Relaxed structures: Pm-3m RbCaF3(100) on Aea2 Si2CN4(100)

5 cells of RbCaF3(100) on 3 of Si2CN4(100), with [02-1] along [01-3]; the film is strained by +3.4% and −0.7% in the plane and −0.2% along its normal. The learned potential PET-MAD placed the film on the substrate, for up to three pairs of terminations. DFT then relaxed up to 6 Å on each side of the interface, with the rest of the substrate held and the rest of the film rigid, and the same atoms of each slab alone.

The interface (21 C, 25 Ca, 75 F, 84 N, 25 Rb and 42 Si atoms), relaxed in r2SCAN+rVV10:
272
Lattice="7.2527 6.9684 0 -7.2527 6.9684 0 0 0 53.76" pbc="T T F"
N -0.733 2.68 7.051
N -3.151 9.649 7.051
N 1.685 9.649 7.051
Si -2.223 2.332 7.545
N -4.987 5.424 7.538
N -0.152 5.425 7.538
N 4.683 5.424 7.538
C -5.122 6.603 7.507
C -0.287 6.603 7.507
C 4.548 6.603 7.507
N -5.366 7.804 7.477
N -0.531 7.804 7.477
N 4.304 7.804 7.477
Si -4.64 9.3 7.545
Si 0.195 9.3 7.545
Si -0.022 3.79 8.067
Si -2.439 10.758 8.067
Si 2.396 10.758 8.067
N -3.172 3.497 8.344
N 1.663 3.497 8.344
N -0.755 10.465 8.344
N -0.738 3.741 9.683
N -3.155 10.709 9.683
N 1.68 10.709 9.683
Si -2.417 4.102 9.802
Si 2.419 4.102 9.802
Si 0.001 11.07 9.802
N -2.688 5.763 9.985
N 2.147 5.763 9.985
N -0.27 12.732 9.985
C -2.635 6.93 10.284
C 2.201 6.93 10.284
C 7.036 6.93 10.284
N -0.228 1.131 10.571
N -2.646 8.1 10.571
N 2.189 8.1 10.571
Si 0.004 2.788 10.91
Si -2.413 9.756 10.91
Si 2.422 9.756 10.91
N -3.163 3.189 11.07
N 1.672 3.189 11.07
N -0.746 10.158 11.07
N -0.737 3.167 12.421
N -3.154 10.136 12.421
N 1.681 10.136 12.421
Si -2.412 2.816 12.575
Si 2.423 2.816 12.575
Si 0.005 9.784 12.575
N -5.109 8.164 12.96
N -0.274 8.164 12.96
N 4.561 8.164 12.96
C -5.077 6.968 13.101
C -0.242 6.968 13.101
C 4.593 6.968 13.101
N -5.109 5.772 13.242
N -0.274 5.772 13.242
N 4.561 5.772 13.242
Si 0.005 4.153 13.627
Si -2.412 11.121 13.627
Si 2.423 11.121 13.627
N -3.154 3.801 13.781
N 1.681 3.801 13.781
N -0.737 10.769 13.781
N -0.737 3.801 15.144
N -3.154 10.769 15.144
N 1.681 10.769 15.144
Si -2.412 4.153 15.299
Si 2.423 4.153 15.299
Si 0.005 11.121 15.299
N -2.692 5.772 15.683
N 2.144 5.772 15.683
N -0.274 12.741 15.683
C -2.66 6.968 15.824
C 2.175 6.968 15.824
C 7.01 6.968 15.824
N -0.274 1.196 15.966
N -2.692 8.164 15.966
N 2.144 8.164 15.966
Si 0.005 2.816 16.35
Si -2.412 9.784 16.35
Si 2.423 9.784 16.35
N -3.154 3.167 16.505
N 1.681 3.167 16.505
N -0.737 10.136 16.505
N -0.737 3.167 17.868
N -3.154 10.136 17.868
N 1.681 10.136 17.868
Si -2.412 2.816 18.022
Si 2.423 2.816 18.022
Si 0.005 9.784 18.022
N -5.109 8.164 18.407
N -0.274 8.164 18.407
N 4.561 8.164 18.407
C -5.077 6.968 18.548
C -0.242 6.968 18.548
C 4.593 6.968 18.548
N -5.109 5.772 18.689
N -0.274 5.772 18.689
N 4.561 5.772 18.689
Si 0.005 4.153 19.073
Si -2.412 11.121 19.073
Si 2.423 11.121 19.073
N -3.154 3.801 19.228
N 1.681 3.801 19.228
N -0.737 10.769 19.228
N -0.735 3.773 20.577
N 1.679 10.749 20.584
N -3.162 10.761 20.595
Si -2.403 4.177 20.735
Si 2.419 4.176 20.748
Si 0.007 11.137 20.733
N -2.612 5.83 21.079
N 2.13 5.816 21.12
N -0.224 12.789 21.08
C -2.648 7.002 21.36
C 2.189 6.998 21.369
C 7.015 6.988 21.364
N 2.184 8.174 21.637
N -0.306 1.19 21.663
N -2.735 8.169 21.66
Si 0.013 2.84 21.823
Si -2.437 9.832 21.868
Si 2.436 9.848 21.855
N -0.745 10.165 21.934
N -3.137 3.219 21.956
N 1.69 3.184 21.965
N -0.74 3.458 23.28
N 1.693 10.389 23.324
N -3.186 10.323 23.367
Si -2.42 3.092 23.539
Si 0.009 10.083 23.495
Si 2.373 3.097 23.581
N 4.494 6.046 23.938
C 4.667 7.239 24.007
N -0.125 8.406 23.967
Si 0.141 4.613 24.126
N 4.78 8.436 24.101
N -5.064 6.074 24.182
C -5.095 7.275 24.16
C -0.328 7.258 24.157
N -5.224 8.49 24.234
N -0.63 6.077 24.398
Si -2.32 11.433 24.367
Si 2.542 11.388 24.466
N 1.672 4.311 24.554
N -0.729 11.09 24.564
N -3.133 4.026 24.697
F 4.344 4.369 25.925
F 1.83 11.044 25.93
Ca 2.33 5.373 26.788
F 3.166 7.503 26.777
Ca 4.256 9.521 26.759
Ca -0.349 10.952 26.839
Ca 1.161 1.18 26.863
Ca -1.854 6.67 26.901
F -0.918 2.004 27.018
F -3.999 7.316 26.993
F -1.067 8.846 27.007
F 0.088 13.103 27.067
F 0.286 5.99 27.221
F 1.922 3.237 27.334
F -2.501 4.615 27.489
F 2.874 5.423 28.962
F -6.102 8.02 29.046
F 3.838 9.367 28.968
F -0.156 10.863 29.001
Rb -0.293 3.908 29.09
Rb -4.631 5.424 29.137
F -1.838 6.918 29.059
Rb 5.487 6.866 29.117
Rb 1.12 8.057 29.099
Rb -3.275 9.411 29.082
Ca 1.153 1.156 31.218
F -1.022 1.853 31.218
F 1.879 3.247 31.218
F -2.473 4.64 31.218
F 4.78 4.64 31.218
Ca 2.604 5.337 31.218
F 0.428 6.034 31.218
Ca -1.748 6.731 31.218
F -3.923 7.428 31.218
F 3.329 7.428 31.218
F -1.022 8.821 31.218
Ca 4.054 9.518 31.218
F 1.879 10.215 31.218
Ca -0.297 10.912 31.218
F 0.428 13.002 31.218
F 1.153 1.156 33.432
Rb -0.297 3.943 33.432
Rb -4.649 5.337 33.432
F 2.604 5.337 33.432
F -1.748 6.731 33.432
Rb 5.505 6.731 33.432
Rb 1.154 8.124 33.432
Rb -3.198 9.518 33.432
F 4.054 9.518 33.432
F -0.297 10.912 33.432
Ca 1.153 1.156 35.646
F -1.022 1.853 35.646
F 1.879 3.247 35.646
F -2.473 4.64 35.646
F 4.78 4.64 35.646
Ca 2.604 5.337 35.646
F 0.428 6.034 35.646
Ca -1.748 6.731 35.646
F -3.923 7.428 35.646
F 3.329 7.428 35.646
F -1.022 8.821 35.646
Ca 4.054 9.518 35.646
F 1.879 10.215 35.646
Ca -0.297 10.912 35.646
F 0.428 13.002 35.646
F 1.153 1.156 37.86
Rb -0.297 3.943 37.86
Rb -4.649 5.337 37.86
F 2.604 5.337 37.86
F -1.748 6.731 37.86
Rb 5.505 6.731 37.86
Rb 1.154 8.124 37.86
Rb -3.198 9.518 37.86
F 4.054 9.518 37.86
F -0.297 10.912 37.86
Ca 1.153 1.156 40.073
F -1.022 1.853 40.073
F 1.879 3.247 40.073
F -2.473 4.64 40.073
F 4.78 4.64 40.073
Ca 2.604 5.337 40.073
F 0.428 6.034 40.073
Ca -1.748 6.731 40.073
F -3.923 7.428 40.073
F 3.329 7.428 40.073
F -1.022 8.821 40.073
Ca 4.054 9.518 40.073
F 1.879 10.215 40.073
Ca -0.297 10.912 40.073
F 0.428 13.002 40.073
Rb -0.305 3.94 42.244
Rb -4.657 5.334 42.244
Rb 5.497 6.728 42.244
Rb 1.146 8.121 42.244
Rb -3.206 9.515 42.244
F 1.155 1.16 42.279
F 2.605 5.341 42.279
F -1.746 6.735 42.279
F 4.056 9.522 42.279
F -0.296 10.916 42.279
Ca 1.148 1.157 44.503
F -1.028 1.852 44.468
F 1.871 3.25 44.458
F -2.481 4.644 44.458
F 4.774 4.64 44.468
Ca 2.598 5.338 44.503
F 0.423 6.033 44.468
Ca -1.754 6.731 44.503
F -3.929 7.427 44.468
F 3.321 7.431 44.458
F -1.03 8.825 44.458
Ca 4.049 9.519 44.503
F 1.873 10.214 44.468
Ca -0.303 10.912 44.503
F 0.42 13.006 44.458
Rb -0.3 3.946 46.451
Rb -4.652 5.34 46.451
Rb 5.502 6.734 46.451
Rb 1.15 8.127 46.451
Rb -3.201 9.521 46.451
F 1.151 1.163 46.693
F 2.602 5.344 46.693
F -1.75 6.738 46.693
F 4.052 9.525 46.693
F -0.299 10.919 46.693

The strained slab of Pm-3m RbCaF3(100) alone (25 Ca, 75 F and 25 Rb atoms), relaxed in r2SCAN+rVV10:
125
Lattice="7.2527 6.9684 0 -7.2527 6.9684 0 0 0 33.6" pbc="T T F"
Ca 1.156 1.156 6.924
F 1.879 3.247 6.874
F -2.473 4.641 6.877
Ca 2.606 5.338 6.924
Ca -1.746 6.731 6.923
F 3.33 7.428 6.873
F -1.023 8.822 6.871
Ca 4.056 9.518 6.924
Ca -0.295 10.912 6.924
F 0.427 13.003 6.88
F -1.02 1.853 6.989
F 4.782 4.641 6.992
F 0.43 6.034 6.989
F -3.922 7.427 6.99
F 1.881 10.216 6.989
Rb -0.287 3.944 9.039
Rb -4.638 5.337 9.04
Rb 5.513 6.734 9.037
Rb 1.153 8.127 9.043
Rb -3.193 9.522 9.039
F 1.155 1.159 9.071
F 2.603 5.334 9.071
F -1.744 6.732 9.071
F 4.056 9.517 9.071
F -0.296 10.904 9.071
Ca 1.159 1.155 11.281
F -1.016 1.852 11.281
F 1.885 3.246 11.281
F -2.467 4.639 11.281
F 4.786 4.639 11.281
Ca 2.61 5.336 11.281
F 0.434 6.033 11.281
Ca -1.742 6.73 11.281
F -3.917 7.427 11.281
F 3.335 7.427 11.281
F -1.016 8.82 11.281
Ca 4.06 9.517 11.281
F 1.885 10.214 11.281
Ca -0.291 10.911 11.281
F 0.434 13.001 11.281
F 1.159 1.155 13.495
Rb -0.291 3.942 13.495
Rb -4.643 5.336 13.495
F 2.61 5.336 13.495
F -1.742 6.73 13.495
Rb 5.511 6.73 13.495
Rb 1.159 8.123 13.495
Rb -3.192 9.517 13.495
F 4.06 9.517 13.495
F -0.291 10.911 13.495
Ca 1.159 1.155 15.709
F -1.016 1.852 15.709
F 1.885 3.246 15.709
F -2.467 4.639 15.709
F 4.786 4.639 15.709
Ca 2.61 5.336 15.709
F 0.434 6.033 15.709
Ca -1.742 6.73 15.709
F -3.917 7.427 15.709
F 3.335 7.427 15.709
F -1.016 8.82 15.709
Ca 4.06 9.517 15.709
F 1.885 10.214 15.709
Ca -0.291 10.911 15.709
F 0.434 13.001 15.709
F 1.159 1.155 17.922
Rb -0.291 3.942 17.922
Rb -4.643 5.336 17.922
F 2.61 5.336 17.922
F -1.742 6.73 17.922
Rb 5.511 6.73 17.922
Rb 1.159 8.123 17.922
Rb -3.192 9.517 17.922
F 4.06 9.517 17.922
F -0.291 10.911 17.922
Ca 1.159 1.155 20.136
F -1.016 1.852 20.136
F 1.885 3.246 20.136
F -2.467 4.639 20.136
F 4.786 4.639 20.136
Ca 2.61 5.336 20.136
F 0.434 6.033 20.136
Ca -1.742 6.73 20.136
F -3.917 7.427 20.136
F 3.335 7.427 20.136
F -1.016 8.82 20.136
Ca 4.06 9.517 20.136
F 1.885 10.214 20.136
Ca -0.291 10.911 20.136
F 0.434 13.001 20.136
F 1.161 1.159 22.342
Rb -0.299 3.939 22.307
Rb -4.651 5.333 22.307
F 2.611 5.34 22.342
F -1.74 6.734 22.342
Rb 5.503 6.727 22.307
Rb 1.152 8.12 22.307
Rb -3.2 9.514 22.307
F 4.062 9.521 22.342
F -0.29 10.915 22.342
F -1.022 1.851 24.531
F 1.877 3.249 24.521
F -2.475 4.643 24.521
F 4.78 4.639 24.531
F 0.429 6.032 24.531
F -3.923 7.426 24.531
F 3.327 7.43 24.521
F -1.024 8.824 24.521
F 1.879 10.213 24.531
F 0.426 13.005 24.521
Ca 1.154 1.156 24.566
Ca 2.604 5.337 24.566
Ca -1.747 6.73 24.566
Ca 4.055 9.518 24.566
Ca -0.297 10.911 24.566
Rb -0.294 3.945 26.514
Rb -4.646 5.339 26.514
Rb 5.508 6.732 26.514
Rb 1.156 8.126 26.514
Rb -3.195 9.52 26.514
F 1.157 1.162 26.756
F 2.608 5.343 26.756
F -1.744 6.737 26.756
F 4.058 9.524 26.756
F -0.293 10.918 26.756

The interface (21 C, 25 Ca, 75 F, 84 N, 25 Rb and 42 Si atoms), relaxed in r2SCAN+rVV10:
272
Lattice="7.2527 6.9684 0 -7.2527 6.9684 0 0 0 53.76" pbc="T T F"
N -0.733 2.68 7.164
N -3.151 9.649 7.164
N 1.685 9.649 7.164
C -5.122 6.603 7.62
C -0.287 6.603 7.62
C 4.548 6.603 7.62
N -5.366 7.804 7.589
N -0.531 7.804 7.589
N 4.304 7.804 7.589
Si -2.223 2.332 7.658
N -4.987 5.424 7.651
N -0.152 5.425 7.651
N 4.683 5.424 7.651
Si -4.64 9.3 7.658
Si 0.195 9.3 7.658
Si -0.022 3.79 8.18
Si -2.439 10.758 8.18
Si 2.396 10.758 8.18
N -3.172 3.497 8.456
N 1.663 3.497 8.456
N -0.755 10.465 8.456
N -0.738 3.741 9.796
N -3.155 10.709 9.796
N 1.68 10.709 9.796
Si -2.417 4.102 9.915
Si 2.419 4.102 9.915
Si 0.001 11.07 9.915
N -2.688 5.763 10.098
N 2.147 5.763 10.098
N -0.27 12.732 10.098
C -2.635 6.93 10.397
C 2.201 6.93 10.397
C 7.036 6.93 10.397
N -0.228 1.131 10.683
N -2.646 8.1 10.683
N 2.189 8.1 10.683
Si 0.004 2.788 11.023
Si -2.413 9.756 11.023
Si 2.422 9.756 11.023
N -3.163 3.189 11.182
N 1.672 3.189 11.182
N -0.746 10.158 11.182
N -0.737 3.167 12.534
N -3.154 10.136 12.534
N 1.681 10.136 12.534
Si -2.412 2.816 12.688
Si 2.423 2.816 12.688
Si 0.005 9.784 12.688
N -5.109 8.164 13.072
N -0.274 8.164 13.072
N 4.561 8.164 13.072
C -5.077 6.968 13.214
C -0.242 6.968 13.214
C 4.593 6.968 13.214
N -5.109 5.772 13.355
N -0.274 5.772 13.355
N 4.561 5.772 13.355
Si 0.005 4.153 13.739
Si -2.412 11.121 13.739
Si 2.423 11.121 13.739
N -3.154 3.801 13.894
N 1.681 3.801 13.894
N -0.737 10.769 13.894
N -0.737 3.801 15.257
N -3.154 10.769 15.257
N 1.681 10.769 15.257
Si -2.412 4.153 15.411
Si 2.423 4.153 15.411
Si 0.005 11.121 15.411
N -2.692 5.772 15.796
N 2.144 5.772 15.796
N -0.274 12.741 15.796
C -2.66 6.968 15.937
C 2.175 6.968 15.937
C 7.01 6.968 15.937
N -0.274 1.196 16.078
N -2.692 8.164 16.078
N 2.144 8.164 16.078
Si 0.005 2.816 16.463
Si -2.412 9.784 16.463
Si 2.423 9.784 16.463
N -3.154 3.167 16.617
N 1.681 3.167 16.617
N -0.737 10.136 16.617
N -0.737 3.167 17.98
N -3.154 10.136 17.98
N 1.681 10.136 17.98
Si -2.412 2.816 18.135
Si 2.423 2.816 18.135
Si 0.005 9.784 18.135
N -5.109 8.164 18.519
N -0.274 8.164 18.519
N 4.561 8.164 18.519
C -5.077 6.968 18.66
C -0.242 6.968 18.66
C 4.593 6.968 18.66
N -5.109 5.772 18.802
N -0.274 5.772 18.802
N 4.561 5.772 18.802
Si 0.005 4.153 19.186
Si -2.412 11.121 19.186
Si 2.423 11.121 19.186
N -3.154 3.801 19.34
N 1.681 3.801 19.34
N -0.737 10.769 19.34
N -0.734 3.802 20.693
N -3.143 10.749 20.717
N 1.671 10.745 20.701
Si -2.411 4.182 20.846
Si 2.435 4.166 20.851
Si -0.005 11.085 20.87
N -2.662 5.835 21.172
N 2.178 5.8 21.253
N -0.296 12.707 21.278
C 7.019 6.935 21.371
N -0.235 1.166 21.474
C -2.668 6.999 21.479
C 2.184 6.99 21.467
N 2.126 8.168 21.713
N -2.728 8.162 21.806
Si 0.029 2.777 21.852
N -3.149 3.192 22.032
N 1.699 3.158 22.041
Si -2.424 9.827 22.006
Si 2.423 9.832 21.96
N -0.73 10.123 22.107
N -0.719 3.211 23.36
N -3.178 10.336 23.501
N 1.692 10.324 23.465
Si -2.411 2.922 23.587
Si 2.382 3.04 23.651
Si 0.019 9.989 23.683
N 4.679 8.182 23.821
N -0.61 5.935 23.924
C -0.296 7.117 23.998
Si 0.135 4.458 24.105
N -0.04 8.277 24.119
C 4.716 7.052 24.204
C -4.978 7.186 24.244
N -5.102 8.394 24.221
N -4.973 5.98 24.327
N 1.64 4.203 24.641
Si 2.6 11.277 24.598
N 4.652 5.938 24.697
Si -2.306 11.223 24.71
N -3.093 3.839 24.762
N -0.729 10.825 24.893
F 1.915 11.055 26.101
Rb 2.406 7.043 26.233
F -3.035 10.898 26.184
Rb 0.131 13.386 26.461
F -0.855 2.085 26.777
F -0.007 5.931 26.8
Rb -1.447 8.48 26.823
F -3.952 7.361 26.866
Rb 1.659 2.952 27.134
Rb -2.432 4.719 27.215
F 5.314 6.652 28.576
F 0.99 8.124 28.57
F -0.502 10.849 28.738
Ca 4.611 4.597 28.815
F 2.456 5.285 28.765
Ca 1.667 10.216 28.817
Ca -1.269 1.798 28.866
Ca 0.283 6.002 28.948
F 3.819 9.535 28.935
Ca -4.121 7.363 28.983
F -3.379 9.495 29.023
F 0.921 1.032 29.083
F -4.768 5.25 29.114
F -1.886 6.737 29.211
F -0.454 3.899 29.258
F 4.662 4.703 31.024
F 1.574 10.094 31.029
F -1.356 1.661 31.093
Rb 1.696 3.182 31.127
Rb -2.694 4.567 31.125
F 0.494 6.173 31.117
Rb 3.161 7.418 31.094
F -4.167 7.458 31.15
Rb -1.205 8.808 31.125
Rb 0.241 12.997 31.104
F 0.965 1.128 33.286
Ca -1.211 1.825 33.286
F -0.485 3.916 33.286
Ca 4.592 4.612 33.286
F -4.837 5.309 33.286
F 2.416 5.309 33.286
Ca 0.24 6.006 33.286
F -1.936 6.703 33.286
F 5.317 6.703 33.286
Ca -4.112 7.4 33.286
F 0.965 8.097 33.286
F -3.386 9.49 33.286
F 3.866 9.49 33.286
Ca 1.69 10.187 33.286
F -0.485 10.884 33.286
F -1.211 1.825 35.5
Rb 1.69 3.219 35.5
Rb -2.661 4.612 35.5
F 4.592 4.612 35.5
F 0.24 6.006 35.5
F -4.112 7.4 35.5
Rb 3.141 7.4 35.5
Rb -1.211 8.793 35.5
F 1.69 10.187 35.5
Rb 0.24 12.975 35.5
F 0.965 1.128 37.714
Ca -1.211 1.825 37.714
F -0.485 3.916 37.714
Ca 4.592 4.612 37.714
F -4.837 5.309 37.714
F 2.416 5.309 37.714
Ca 0.24 6.006 37.714
F -1.936 6.703 37.714
F 5.317 6.703 37.714
Ca -4.112 7.4 37.714
F 0.965 8.097 37.714
F -3.386 9.49 37.714
F 3.866 9.49 37.714
Ca 1.69 10.187 37.714
F -0.485 10.884 37.714
F -1.211 1.825 39.927
Rb 1.69 3.219 39.927
Rb -2.661 4.612 39.927
F 4.592 4.612 39.927
F 0.24 6.006 39.927
F -4.112 7.4 39.927
Rb 3.141 7.4 39.927
Rb -1.211 8.793 39.927
F 1.69 10.187 39.927
Rb 0.24 12.975 39.927
F 0.965 1.128 42.141
Ca -1.211 1.825 42.141
F -0.485 3.916 42.141
Ca 4.592 4.612 42.141
F -4.837 5.309 42.141
F 2.416 5.309 42.141
Ca 0.24 6.006 42.141
F -1.936 6.703 42.141
F 5.317 6.703 42.141
Ca -4.112 7.4 42.141
F 0.965 8.097 42.141
F -3.386 9.49 42.141
F 3.866 9.49 42.141
Ca 1.69 10.187 42.141
F -0.485 10.884 42.141
F -1.211 1.827 44.356
Rb 1.685 3.219 44.376
Rb -2.667 4.613 44.376
F 4.591 4.614 44.356
F 0.239 6.008 44.356
F -4.112 7.402 44.356
Rb 3.135 7.401 44.376
Rb -1.216 8.794 44.376
F 1.69 10.189 44.356
Rb 0.234 12.975 44.376
F 0.96 1.128 46.444
F 2.41 5.309 46.444
F -1.941 6.702 46.444
F 3.861 9.49 46.444
F -0.491 10.883 46.444
Ca -1.215 1.825 46.503
Ca 4.587 4.612 46.503
Ca 0.235 6.006 46.503
Ca -4.116 7.399 46.503
Ca 1.686 10.187 46.503
F -0.497 3.918 46.582
F -4.849 5.312 46.582
F 5.305 6.706 46.582
F 0.953 8.099 46.582
F -3.398 9.493 46.582

The strained slab of Pm-3m RbCaF3(100) alone (25 Ca, 75 F and 25 Rb atoms), relaxed in r2SCAN+rVV10:
125
Lattice="7.2527 6.9684 0 -7.2527 6.9684 0 0 0 33.6" pbc="T T F"
F -0.88 1.919 6.852
F 4.502 4.378 6.875
F 0.201 6.132 6.898
F -4.031 7.581 6.888
F 1.492 9.929 6.861
Rb 1.779 3.152 7.084
Rb -2.477 4.694 7.107
Rb 2.919 7.403 7.091
Rb -1.221 8.83 7.071
Rb 0.25 13.059 7.098
F -4.792 5.31 8.864
F 5.274 6.73 8.892
Ca -1.193 1.835 9.015
Ca 4.593 4.619 9.041
F 3.888 9.519 8.954
Ca 1.699 10.202 9.02
F -0.492 3.938 9.131
F 2.413 5.311 9.078
Ca 0.251 6.024 9.083
F -1.919 6.718 9.128
Ca -4.09 7.41 9.066
F -0.464 10.944 9.109
F 0.974 1.094 9.159
F 1.006 8.102 9.26
F -3.383 9.5 9.304
F -1.262 1.789 11.251
Rb 1.69 3.238 11.292
Rb -2.653 4.617 11.318
F 4.637 4.738 11.266
F 0.252 5.97 11.286
F -4.13 7.273 11.276
Rb 3.171 7.413 11.305
Rb -1.19 8.806 11.29
F 1.776 10.287 11.254
Rb 0.258 12.982 11.327
F 0.982 1.137 13.469
Ca -1.194 1.834 13.469
F -0.469 3.925 13.469
Ca 4.608 4.622 13.469
F -4.82 5.318 13.469
F 2.432 5.318 13.469
Ca 0.257 6.015 13.469
F -1.919 6.712 13.469
F 5.333 6.712 13.469
Ca -4.095 7.409 13.469
F 0.982 8.106 13.469
F -3.37 9.499 13.469
F 3.883 9.499 13.469
Ca 1.707 10.196 13.469
F -0.469 10.893 13.469
F -1.194 1.834 15.683
Rb 1.707 3.228 15.683
Rb -2.644 4.622 15.683
F 4.608 4.622 15.683
F 0.257 6.015 15.683
F -4.095 7.409 15.683
Rb 3.158 7.409 15.683
Rb -1.194 8.803 15.683
F 1.707 10.196 15.683
Rb 0.257 12.984 15.683
F 0.982 1.137 17.896
Ca -1.194 1.834 17.896
F -0.469 3.925 17.896
Ca 4.608 4.622 17.896
F -4.82 5.318 17.896
F 2.432 5.318 17.896
Ca 0.257 6.015 17.896
F -1.919 6.712 17.896
F 5.333 6.712 17.896
Ca -4.095 7.409 17.896
F 0.982 8.106 17.896
F -3.37 9.499 17.896
F 3.883 9.499 17.896
Ca 1.707 10.196 17.896
F -0.469 10.893 17.896
F -1.194 1.834 20.11
Rb 1.707 3.228 20.11
Rb -2.644 4.622 20.11
F 4.608 4.622 20.11
F 0.257 6.015 20.11
F -4.095 7.409 20.11
Rb 3.158 7.409 20.11
Rb -1.194 8.803 20.11
F 1.707 10.196 20.11
Rb 0.257 12.984 20.11
F 0.982 1.137 22.324
Ca -1.194 1.834 22.324
F -0.469 3.925 22.324
Ca 4.608 4.622 22.324
F -4.82 5.318 22.324
F 2.432 5.318 22.324
Ca 0.257 6.015 22.324
F -1.919 6.712 22.324
F 5.333 6.712 22.324
Ca -4.095 7.409 22.324
F 0.982 8.106 22.324
F -3.37 9.499 22.324
F 3.883 9.499 22.324
Ca 1.707 10.196 22.324
F -0.469 10.893 22.324
F -1.194 1.836 24.538
F 4.608 4.624 24.538
F 0.256 6.017 24.538
F -4.096 7.411 24.538
F 1.707 10.198 24.538
Rb 1.701 3.229 24.559
Rb -2.65 4.622 24.559
Rb 3.152 7.41 24.559
Rb -1.2 8.803 24.559
Rb 0.251 12.984 24.559
F 0.976 1.137 26.627
F 2.427 5.318 26.627
F -1.925 6.712 26.627
F 3.878 9.499 26.627
F -0.474 10.893 26.627
Ca -1.199 1.834 26.686
Ca 4.603 4.621 26.686
Ca 0.252 6.015 26.686
Ca -4.1 7.409 26.686
Ca 1.702 10.196 26.686
F -0.48 3.927 26.765
F -4.832 5.321 26.765
F 5.322 6.715 26.765
F 0.97 8.108 26.765
F -3.381 9.502 26.765
